Relaxed structures from a DFT study of an O vacancy near the interface of SiO2 on Si3N4

They can include metastable forms and reference structures, such as a clean host or a free molecule. Learned potentials proposed many of the starting structures, and made any amorphous part.

A periodic cell (H11N81O74Si97, charge +1, net moment 1 μB), relaxed in r2SCAN:
263
Lattice="11.3 0 0 0 11.3 0 0.0291 0.0511 25.4063" pbc="T T T"
O 6.284 10.151 0.133
Si 6.855 8.631 0.239
N 1.775 6.474 0.324
Si 3.199 9.751 0.311
O 10.492 10.597 0.327
O 8.931 5.955 0.405
N 10.705 7.871 0.418
Si 9.614 2.249 0.681
O 4.95 5.946 0.816
N 4.171 8.381 0.805
O 11.084 2.923 0.895
N 1.66 9.276 0.872
Si 1.154 1.998 1.055
Si 6.081 4.824 1.114
N 3.764 11.162 1.093
N 8.297 3.107 1.292
Si 3.457 3.829 1.325
Si 5.499 10.924 1.28
Si 9.992 6.636 1.415
N 6.254 1.054 1.613
O 2.544 2.537 1.688
N 5.063 3.526 1.743
N 9.249 0.873 1.839
N 6.617 7.971 1.825
Si 1.506 6.134 1.947
Si 10.604 11.128 1.891
N 11.183 5.507 1.984
Si 7.763 1.606 2.078
N 0.666 0.878 2.222
N 2.692 4.966 2.327
N 7.086 5.293 2.45
Si 5.018 8.422 2.366
Si 1.29 9.192 2.568
Si 5.505 2.165 2.727
Si 8.022 3.902 2.801
N 5.197 10.06 2.798
N 9.143 7.121 2.91
N 10.968 9.77 2.858
Si 3.748 11.021 2.882
Si 7.387 6.938 2.953
H 10.255 9.054 2.96
N 1.46 7.54 3.064
N 7.062 2.556 3.416
Si 10.969 4.611 3.439
H 3.626 6.874 3.459
N 2.375 10.178 3.505
N 4.295 1.264 3.629
N 0.867 3.424 3.738
N 9.484 3.842 3.728
N 4.396 7.486 3.683
Si 0.699 1.694 3.828
Si 2.371 4.241 3.843
H 9.707 1.829 4.076
N 10.46 1.276 4.453
Si 9.653 6.708 4.537
N 11.157 5.985 4.634
N 6.825 7.382 4.588
N 2.415 5.668 4.728
Si 1.334 6.914 4.711
N 1.946 1.135 4.908
N 3.423 3.517 4.988
Si 3.514 1.853 5.092
N 8.434 5.538 5.12
Si 5.239 7.203 5.149
Si 1.887 10.706 5.087
H 7.426 2.438 5.199
Si 9.034 4.003 5.448
N 0.326 10.386 5.671
Si 10.284 0.289 5.772
Si 3.307 4.98 5.949
Si 7.783 6.829 5.925
N 9.269 7.756 5.86
N 8.081 2.682 5.955
N 4.866 5.657 6.016
N 1.839 7.692 6.207
N 3.073 10.129 6.223
N 8.925 10.658 6.265
H 10.862 4.974 6.362
H 5.57 10.652 6.388
N 10.18 4.281 6.65
N 5.058 8.264 6.553
N 4.191 1.509 6.659
Si 3.346 8.509 6.782
Si 9.294 9.062 6.895
Si 4.298 11.106 6.937
N 10.739 0.831 7.311
N 2.276 5.159 7.365
Si 5.793 5.259 7.423
N 7.002 6.542 7.404
Si 0.36 10.615 7.374
Si 7.48 2.473 7.54
N 6.074 3.531 7.631
Si 1.819 6.78 7.729
Si 7.99 10.882 7.731
Si 6.326 8.126 7.843
N 7.696 9.15 7.751
N 6.808 0.851 7.9
Si 4.69 2.528 8.039
N 10.76 9.267 7.961
N 1.637 0.181 8.149
Si 10.255 3.778 8.24
N 0.589 3.138 8.272
N 3.156 7.679 8.317
Si 0.54 1.474 8.396
N 8.928 2.7 8.517
Si 1.963 4.043 8.61
N 4.233 10.817 8.675
N 3.268 3.053 8.828
N 4.895 5.524 8.845
N 0.587 6.925 8.953
Si 5.68 0.348 9.209
N 8.889 11.162 9.176
Si 0.234 8.578 9.305
Si 4.292 7.006 9.42
Si 2.617 10.929 9.416
N 5.608 8.137 9.455
Si 9.42 1.452 9.594
N 10.23 4.826 9.6
H 5.287 4.979 9.605
N 5.119 1.841 9.669
N 1.7 9.521 9.876
N 11.108 1.253 9.975
H 9.368 4.828 10.125
N 1.722 4.792 10.167
Si 0.255 5.707 10.206
Si 3.592 2.275 10.347
N 6.479 10.634 10.29
N 2.449 0.973 10.669
Si 8.071 11.147 10.66
Si 5.859 9.13 10.823
N 10.906 8.651 10.907
N 8.474 1.542 11.015
N 3.858 6.504 11.025
H 8.795 7.014 11.105
Si 0.706 0.842 11.349
Si 2.951 5.022 11.329
Si 1.175 9.178 11.466
N 3.786 3.495 11.61
Si 9.986 7.509 11.804
N 11.182 6.214 11.852
O 7.016 8.692 11.92
N 4.443 9.202 11.894
N 8.74 10.676 12.197
Si 3.759 7.652 12.301
N 0.966 10.654 12.273
N 2.033 7.989 12.429
Si 9.164 1.078 12.485
N 10.846 1.585 12.605
O 5.755 4.835 12.839
O 2.262 5.361 12.786
Si 1.168 6.561 12.94
Si 4.841 3.506 12.972
Si 7.455 9.884 12.975
N 6.122 11.028 13.01
O 5.81 2.272 13.204
Si 4.613 10.267 13.29
N 9.646 8.145 13.37
H 10.214 8.968 13.545
O 3.254 11.18 13.564
N 4.649 7.073 13.736
O 8.231 1.467 13.773
Si 1.685 10.701 13.799
Si 6.646 1.096 13.894
Si 6.029 6.027 13.906
O 7.48 6.781 13.932
Si 0.156 1.875 14.138
O 1.454 2.919 14.146
O 3.985 3.365 14.438
O 0.816 6.81 14.52
O 0.914 0.532 14.646
Si 8.432 7.962 14.568
N 7.572 9.456 14.646
O 1.46 9.397 14.696
N 4.821 9.575 14.875
Si 2.754 2.56 14.971
Si 4.464 7.953 15.218
O 10.451 2.406 15.255
O 6.123 5.22 15.321
O 6.343 0.572 15.417
Si 1.475 7.972 15.458
Si 6.271 10.213 15.602
O 3.005 7.624 15.803
O 9.063 7.777 16.038
O 2.697 1.572 16.195
O 5.523 7.454 16.346
Si 6.171 6.017 16.733
Si 10.413 2.089 16.849
O 0.762 8.139 16.892
O 10.095 5.637 17.007
O 0.17 0.905 17.154
O 8.893 1.739 17.186
O 6.162 9.979 17.208
Si 1.746 0.725 17.376
Si 9.087 6.84 17.353
O 7.587 6.247 17.466
O 1.996 10.426 17.507
O 10.971 3.315 17.711
Si 0.056 4.883 17.671
O 5.307 5.115 17.713
Si 1.173 9.136 18.125
O 4.676 2.774 18.326
Si 8 1.867 18.527
O 7.246 3.307 18.534
O 6.895 0.729 18.572
Si 5.878 10.802 18.585
O 4.411 0.175 18.736
O 2.272 1.539 18.656
Si 5.753 3.928 18.708
O 9.546 7.563 18.728
O 11.067 9.685 18.711
Si 3.831 1.641 19.105
O 0.23 5.38 19.182
O 2.01 8.295 19.235
Si 9.944 8.893 19.581
O 9.004 1.573 19.749
O 8.565 9.684 19.809
O 6.051 9.887 19.913
O 5.697 4.623 20.155
O 3.812 6.572 20.24
O 3.859 2.147 20.626
Si 2.494 7.471 20.57
O 1.761 3.867 20.682
Si 0.653 5.061 20.708
Si 7.353 9.879 20.886
Si 4.814 5.604 21.095
O 10.608 8.785 21.063
O 1.35 6.464 21.165
Si 8.923 1.029 21.278
O 7.616 0.067 21.527
Si 3.051 3.265 21.474
O 10.611 4.601 21.516
O 10.203 0.098 21.61
O 2.899 8.54 21.724
O 3.943 4.533 21.954
O 5.788 6.511 21.982
O 7.252 8.707 22.001
O 8.906 2.428 22.096
Si 10.823 10.004 22.151
O 1.1 10.317 22.374
Si 9.988 3.534 22.599
O 2.577 2.434 22.747
Si 6.8 7.393 22.88
Si 2.177 9.263 22.972
O 11.226 2.632 23.089
O 8.075 6.463 23.287
O 10.107 9.489 23.497
Si 1.381 2.903 23.697
O 1.435 4.589 23.739
O 9.282 4.286 23.841
O 1.268 8.184 23.78
O 3.661 6.538 23.992
O 3.21 9.876 24.067
N 6.093 7.784 24.391
Si 8.278 5.374 24.49
Si 2.522 5.494 24.567
H 9.486 1.778 24.735
O 1.549 1.844 24.912
O 6.86 4.784 25.047
Si 4.677 7.173 25.131
Si 9.944 9.281 25.089
O 3.34 4.23 25.179
O 8.425 8.895 25.343
Si 1.062 8.001 25.37

A periodic cell (H11N81O74Si97, charge +1, net moment 1 μB), relaxed in r2SCAN:
263
Lattice="11.3 0 0 0 11.3 0 0.0291 0.0511 25.4063" pbc="T T T"
O 6.278 10.158 0.133
Si 6.848 8.639 0.24
N 1.769 6.482 0.325
Si 3.193 9.758 0.311
O 10.485 10.605 0.328
O 8.927 5.96 0.405
N 10.699 7.879 0.419
Si 9.608 2.257 0.683
O 4.944 5.953 0.816
N 4.165 8.388 0.806
O 11.078 2.932 0.898
N 1.653 9.284 0.872
Si 1.147 2.006 1.057
Si 6.076 4.831 1.114
N 3.758 11.169 1.093
N 8.29 3.115 1.292
Si 3.451 3.836 1.326
Si 5.493 10.932 1.281
Si 9.986 6.642 1.416
N 6.248 1.061 1.614
O 2.538 2.545 1.689
N 5.057 3.533 1.743
N 9.243 0.881 1.841
N 6.61 7.978 1.826
Si 1.5 6.141 1.948
Si 10.597 11.136 1.892
N 11.177 5.515 1.986
Si 7.757 1.613 2.079
N 0.659 0.886 2.223
N 2.686 4.974 2.329
Si 5.012 8.43 2.367
N 7.08 5.3 2.45
Si 1.283 9.2 2.569
Si 5.499 2.172 2.728
Si 8.016 3.91 2.802
N 5.191 10.067 2.798
N 9.137 7.128 2.91
N 10.962 9.777 2.859
Si 3.741 11.028 2.883
Si 7.381 6.945 2.953
H 10.249 9.062 2.96
N 1.454 7.548 3.065
N 7.056 2.564 3.417
Si 10.963 4.619 3.44
H 3.62 6.881 3.459
N 2.368 10.186 3.506
N 4.289 1.272 3.63
N 0.861 3.432 3.739
N 9.478 3.85 3.729
N 4.39 7.494 3.683
Si 0.693 1.702 3.829
Si 2.365 4.249 3.844
H 9.7 1.837 4.077
N 10.454 1.285 4.454
Si 9.647 6.717 4.538
N 11.151 5.993 4.635
N 6.819 7.39 4.588
N 2.408 5.676 4.729
Si 1.328 6.922 4.712
N 1.94 1.143 4.909
N 3.417 3.525 4.989
Si 3.508 1.861 5.094
N 8.428 5.546 5.121
Si 5.233 7.211 5.15
Si 1.881 10.714 5.089
H 7.419 2.446 5.2
Si 9.027 4.012 5.449
N 0.319 10.395 5.672
Si 10.278 0.298 5.774
Si 7.777 6.838 5.926
N 9.263 7.765 5.86
N 8.074 2.69 5.956
Si 3.301 4.988 5.951
N 4.86 5.665 6.017
N 1.833 7.701 6.208
N 3.067 10.138 6.225
N 8.918 10.667 6.267
H 10.855 4.983 6.363
H 5.563 10.66 6.39
N 5.052 8.272 6.554
N 4.184 1.518 6.66
N 10.173 4.289 6.651
Si 3.34 8.518 6.783
Si 9.288 9.07 6.897
Si 4.291 11.114 6.938
N 10.733 0.839 7.313
N 2.27 5.168 7.367
Si 5.787 5.268 7.424
N 6.995 6.551 7.405
Si 0.354 10.624 7.375
Si 7.473 2.481 7.541
N 6.067 3.54 7.633
Si 1.813 6.789 7.73
Si 7.984 10.891 7.733
Si 6.319 8.135 7.844
N 7.69 9.159 7.752
N 6.801 0.859 7.901
Si 4.683 2.537 8.04
N 10.754 9.276 7.962
N 1.631 0.19 8.151
Si 10.248 3.787 8.241
N 0.582 3.147 8.273
N 3.149 7.688 8.318
Si 0.533 1.482 8.398
N 8.922 2.709 8.518
Si 1.956 4.052 8.611
N 4.226 10.826 8.677
N 3.261 3.062 8.829
N 4.889 5.533 8.846
N 0.581 6.934 8.954
Si 5.674 0.357 9.21
N 8.882 11.171 9.178
Si 0.228 8.587 9.306
Si 4.286 7.015 9.421
Si 2.61 10.938 9.418
N 5.602 8.146 9.456
Si 9.413 1.462 9.596
N 10.223 4.835 9.601
H 5.28 4.987 9.606
N 5.112 1.85 9.671
N 1.694 9.53 9.878
N 11.101 1.262 9.977
H 9.36 4.839 10.125
N 1.715 4.8 10.168
Si 0.248 5.716 10.207
Si 3.586 2.284 10.348
N 6.472 10.643 10.292
N 2.442 0.983 10.671
Si 8.064 11.157 10.662
Si 5.852 9.139 10.825
N 10.899 8.66 10.909
N 8.467 1.552 11.017
N 3.851 6.513 11.026
H 8.788 7.023 11.106
Si 2.944 5.031 11.33
Si 0.698 0.852 11.351
Si 1.168 9.188 11.468
N 3.778 3.504 11.611
Si 9.98 7.518 11.805
N 11.175 6.223 11.853
O 7.01 8.702 11.922
N 4.437 9.21 11.896
N 8.733 10.687 12.199
Si 3.752 7.661 12.302
N 0.958 10.663 12.275
N 2.026 7.999 12.431
Si 9.156 1.088 12.487
N 10.838 1.595 12.609
O 5.748 4.844 12.838
O 2.256 5.37 12.787
Si 1.162 6.57 12.941
Si 4.833 3.517 12.974
Si 7.448 9.894 12.977
N 6.114 11.038 13.011
O 5.801 2.283 13.21
Si 4.606 10.275 13.292
N 9.639 8.154 13.371
H 10.207 8.979 13.545
O 3.247 11.187 13.566
N 4.644 7.081 13.737
O 8.223 1.477 13.775
Si 1.679 10.71 13.801
Si 6.638 1.105 13.897
Si 6.024 6.035 13.905
O 7.474 6.791 13.933
Si 0.147 1.884 14.142
O 1.441 2.933 14.152
O 3.974 3.379 14.439
O 0.811 6.82 14.522
O 0.908 0.543 14.648
Si 8.426 7.973 14.568
N 7.565 9.467 14.647
O 1.452 9.407 14.698
N 4.816 9.582 14.877
Si 2.742 2.577 14.977
Si 4.46 7.96 15.22
O 10.44 2.412 15.26
O 6.119 5.225 15.318
O 6.336 0.581 15.42
Si 1.47 7.981 15.46
Si 6.264 10.221 15.605
O 3 7.633 15.804
O 9.056 7.792 16.039
O 2.689 1.584 16.197
O 5.52 7.458 16.346
Si 6.17 6.021 16.731
Si 10.391 2.086 16.852
O 0.758 8.148 16.894
O 10.106 5.657 16.997
O 0.165 0.918 17.157
O 8.874 1.714 17.18
O 6.156 9.987 17.21
Si 9.087 6.85 17.35
Si 1.74 0.736 17.378
O 7.589 6.247 17.46
O 1.988 10.438 17.509
O 10.908 3.318 17.732
Si 0.041 4.872 17.672
O 5.307 5.118 17.711
Si 1.168 9.145 18.127
O 4.673 2.778 18.328
Si 7.99 1.864 18.527
O 7.245 3.309 18.53
O 6.877 0.736 18.586
Si 5.866 10.804 18.59
O 4.398 0.177 18.739
O 2.266 1.55 18.657
Si 5.752 3.932 18.707
O 9.541 7.568 18.729
O 11.061 9.692 18.712
Si 3.826 1.647 19.107
O 0.233 5.382 19.176
O 2.007 8.304 19.235
Si 9.937 8.899 19.582
O 8.998 1.573 19.745
O 8.557 9.689 19.808
O 6.042 9.888 19.916
O 5.695 4.628 20.153
O 3.808 6.578 20.239
O 3.855 2.152 20.629
Si 2.49 7.477 20.57
O 1.757 3.872 20.684
Si 0.65 5.066 20.706
Si 7.346 9.884 20.886
Si 4.811 5.61 21.093
O 10.6 8.79 21.064
O 1.344 6.471 21.162
Si 8.918 1.034 21.276
O 7.61 0.072 21.527
Si 3.048 3.271 21.476
O 10.606 4.607 21.512
O 10.197 0.103 21.61
O 2.895 8.544 21.725
O 3.941 4.539 21.953
O 5.784 6.517 21.981
O 7.247 8.713 22.003
O 8.901 2.434 22.092
Si 10.817 10.009 22.152
O 1.095 10.322 22.373
Si 9.983 3.541 22.596
O 2.574 2.443 22.75
Si 6.795 7.399 22.881
Si 2.172 9.269 22.972
O 11.221 2.64 23.086
O 8.07 6.47 23.288
O 10.102 9.496 23.498
Si 1.375 2.911 23.697
O 1.429 4.597 23.739
O 9.275 4.292 23.839
O 1.262 8.19 23.781
O 3.655 6.545 23.993
O 3.204 9.883 24.068
N 6.087 7.791 24.392
Si 8.273 5.38 24.49
Si 2.515 5.501 24.568
H 9.482 1.786 24.736
O 1.541 1.853 24.913
O 6.854 4.791 25.047
Si 4.671 7.18 25.132
Si 9.938 9.288 25.09
O 3.333 4.237 25.18
O 8.418 8.902 25.343
Si 1.055 8.008 25.371

A periodic cell (H11N81O74Si97, charge -1, net moment 1 μB), relaxed in r2SCAN:
263
Lattice="11.3 0 0 0 11.3 0 0.0291 0.0511 25.4063" pbc="T T T"
O 6.289 10.149 0.131
Si 6.856 8.626 0.231
N 1.782 6.476 0.334
Si 3.198 9.742 0.298
O 10.489 10.593 0.324
O 8.953 5.931 0.387
N 10.706 7.87 0.421
Si 9.616 2.254 0.679
O 4.963 5.946 0.813
N 4.173 8.378 0.805
O 11.077 2.937 0.914
N 1.66 9.275 0.869
Si 1.148 2.008 1.048
Si 6.092 4.821 1.105
N 3.765 11.157 1.082
N 8.297 3.107 1.293
Si 3.46 3.833 1.323
Si 5.499 10.923 1.274
Si 9.994 6.629 1.408
N 6.256 1.052 1.611
O 2.543 2.54 1.676
N 5.067 3.526 1.738
N 9.249 0.872 1.832
N 6.618 7.972 1.823
Si 10.606 11.13 1.886
N 11.187 5.511 1.991
Si 1.511 6.137 1.954
Si 7.765 1.606 2.077
N 0.665 0.883 2.215
N 2.696 4.966 2.331
N 7.092 5.293 2.445
Si 5.019 8.422 2.365
Si 1.293 9.195 2.568
Si 5.507 2.165 2.724
Si 8.026 3.903 2.804
N 5.197 10.062 2.792
N 9.143 7.122 2.901
H 10.259 9.055 2.949
N 10.971 9.773 2.854
Si 3.747 11.024 2.877
Si 7.388 6.939 2.953
N 1.466 7.546 3.068
N 7.064 2.556 3.414
Si 10.971 4.619 3.448
H 3.623 6.886 3.467
N 2.375 10.185 3.503
N 4.296 1.269 3.624
N 0.869 3.429 3.74
N 9.483 3.851 3.735
N 4.4 7.491 3.684
Si 0.7 1.697 3.828
Si 2.374 4.247 3.849
H 9.714 1.856 4.097
N 10.46 1.279 4.45
Si 9.655 6.724 4.537
N 11.158 5.998 4.635
N 6.825 7.391 4.582
N 2.416 5.675 4.728
Si 1.339 6.923 4.721
N 1.952 1.142 4.899
N 3.426 3.525 4.989
Si 3.519 1.861 5.099
N 8.436 5.557 5.116
Si 1.891 10.714 5.094
H 7.424 2.452 5.213
Si 5.241 7.213 5.157
Si 9.032 4.023 5.46
N 0.329 10.402 5.672
Si 10.287 0.306 5.786
Si 7.786 6.85 5.925
N 9.27 7.779 5.852
N 8.082 2.7 5.962
Si 3.306 4.992 5.959
N 4.869 5.665 6.014
N 1.846 7.705 6.207
N 3.08 10.141 6.221
N 8.926 10.677 6.277
H 10.85 5.005 6.382
H 5.565 10.667 6.396
N 5.065 8.276 6.552
N 4.193 1.523 6.659
N 10.171 4.305 6.661
Si 3.353 8.523 6.792
Si 9.302 9.081 6.904
Si 4.296 11.121 6.953
N 10.748 0.851 7.314
N 2.272 5.175 7.363
Si 5.796 5.27 7.43
N 7.005 6.556 7.398
Si 0.366 10.635 7.382
Si 7.483 2.483 7.554
N 6.075 3.543 7.63
Si 1.821 6.797 7.742
N 7.704 9.161 7.753
Si 7.997 10.898 7.759
N 6.809 0.864 7.902
Si 6.332 8.139 7.858
N 10.765 9.285 7.96
N 1.643 0.202 8.146
Si 4.686 2.543 8.057
N 0.59 3.154 8.264
Si 10.257 3.792 8.253
N 3.165 7.69 8.317
Si 0.542 1.489 8.42
N 8.934 2.71 8.521
Si 1.962 4.061 8.621
N 4.229 10.834 8.681
N 3.268 3.074 8.832
N 4.901 5.543 8.843
N 0.581 6.951 8.946
Si 5.677 0.364 9.224
N 8.889 11.18 9.197
Si 0.241 8.606 9.32
Si 4.299 7.021 9.439
Si 2.608 10.962 9.438
N 5.618 8.152 9.459
Si 9.422 1.471 9.621
N 10.226 4.856 9.596
H 5.254 4.975 9.606
N 5.113 1.859 9.67
N 1.7 9.544 9.876
N 11.109 1.273 9.986
N 1.719 4.825 10.156
H 9.386 4.813 10.155
Si 0.254 5.735 10.214
N 6.484 10.649 10.289
Si 3.589 2.305 10.379
N 2.441 1 10.659
Si 8.07 11.179 10.694
Si 5.871 9.144 10.846
N 10.907 8.683 10.91
N 8.474 1.572 11.027
N 3.862 6.511 11.024
H 8.802 7.047 11.082
Si 2.947 5.025 11.34
Si 0.678 0.884 11.404
Si 1.181 9.217 11.483
N 3.754 3.512 11.616
N 11.175 6.244 11.845
Si 9.982 7.539 11.804
O 7.051 8.727 11.915
N 4.464 9.189 11.898
N 8.739 10.721 12.225
Si 3.763 7.65 12.314
N 0.969 10.687 12.281
N 2.035 8.005 12.404
Si 9.158 1.135 12.525
N 10.839 1.627 12.629
O 2.249 5.399 12.77
O 5.699 4.798 12.852
Si 1.165 6.591 12.945
Si 7.458 9.917 12.999
N 6.112 11.037 13.014
Si 4.681 3.521 13.121
O 5.66 2.264 13.293
Si 4.611 10.259 13.309
N 9.63 8.155 13.366
O 3.257 11.133 13.528
H 10.225 8.95 13.583
N 4.645 7.063 13.744
O 8.152 1.534 13.75
Si 1.691 10.757 13.831
Si 6.577 1.126 13.914
Si 6.018 5.988 13.898
O 7.458 6.788 13.898
Si 0.196 1.948 14.187
O 1.368 3.033 14.206
O 3.812 3.545 14.466
O 0.82 6.86 14.512
Si 8.411 7.956 14.563
O 0.856 0.532 14.654
O 1.49 9.408 14.671
N 7.571 9.462 14.655
N 4.839 9.555 14.887
O 10.339 2.318 15.24
Si 4.484 7.932 15.236
O 6.181 5.196 15.313
O 6.343 0.56 15.435
Si 2.474 3.282 15.477
Si 1.494 8.005 15.466
Si 6.271 10.213 15.621
O 3.02 7.637 15.826
O 9.042 7.791 16.029
O 2.558 1.694 16.181
O 5.568 7.42 16.344
Si 6.248 5.986 16.722
Si 10.27 2.052 16.837
O 10.296 5.733 16.877
O 0.769 8.216 16.884
O 8.778 1.507 17.143
O 0.117 0.992 17.238
O 6.155 9.983 17.231
Si 1.724 0.865 17.318
Si 9.194 6.789 17.298
O 7.687 6.173 17.425
Si 0.154 4.685 17.456
O 1.955 10.529 17.485
O 10.467 3.364 17.72
O 5.379 5.104 17.718
Si 1.18 9.232 18.096
O 4.69 2.753 18.353
Si 7.981 1.799 18.509
O 7.265 3.26 18.534
Si 5.832 10.784 18.612
O 6.834 0.714 18.698
O 2.243 1.55 18.707
Si 5.779 3.896 18.7
O 9.58 7.535 18.704
O 11.062 9.706 18.73
O 4.369 0.146 18.772
O 0.298 5.233 19.024
Si 3.799 1.633 19.102
O 2.035 8.371 19.207
Si 9.95 8.864 19.551
O 9.011 1.521 19.724
O 8.558 9.639 19.802
O 6.027 9.841 19.929
O 5.713 4.61 20.152
O 3.818 6.577 20.201
Si 2.476 7.465 20.492
O 3.869 2.132 20.642
Si 0.642 5.018 20.555
O 1.75 3.83 20.704
Si 7.349 9.857 20.866
O 1.319 6.443 21.029
Si 4.81 5.6 21.055
O 10.592 8.761 21.058
Si 8.926 1.005 21.247
O 10.608 4.59 21.436
Si 3.058 3.258 21.461
O 7.627 11.335 21.527
O 10.207 0.085 21.621
O 2.877 8.481 21.714
O 3.933 4.547 21.933
O 5.771 6.506 21.976
O 7.25 8.7 22.008
O 8.912 2.409 22.068
Si 10.817 9.98 22.129
O 1.096 10.286 22.373
Si 9.994 3.538 22.524
O 2.607 2.46 22.775
Si 6.788 7.385 22.862
Si 2.171 9.223 22.949
O 11.228 2.646 23.055
O 8.066 6.464 23.282
O 10.113 9.472 23.494
Si 1.375 2.917 23.675
O 9.284 4.284 23.786
O 1.418 4.599 23.766
O 1.263 8.157 23.782
O 3.659 6.541 23.998
O 3.203 9.842 24.055
N 6.093 7.78 24.387
Si 8.291 5.361 24.463
Si 2.519 5.496 24.567
H 9.5 1.792 24.729
O 1.518 1.857 24.902
O 6.874 4.776 25.042
Si 4.68 7.171 25.128
Si 9.946 9.275 25.079
O 3.35 4.24 25.18
Si 1.062 7.996 25.37
O 8.428 8.891 25.351
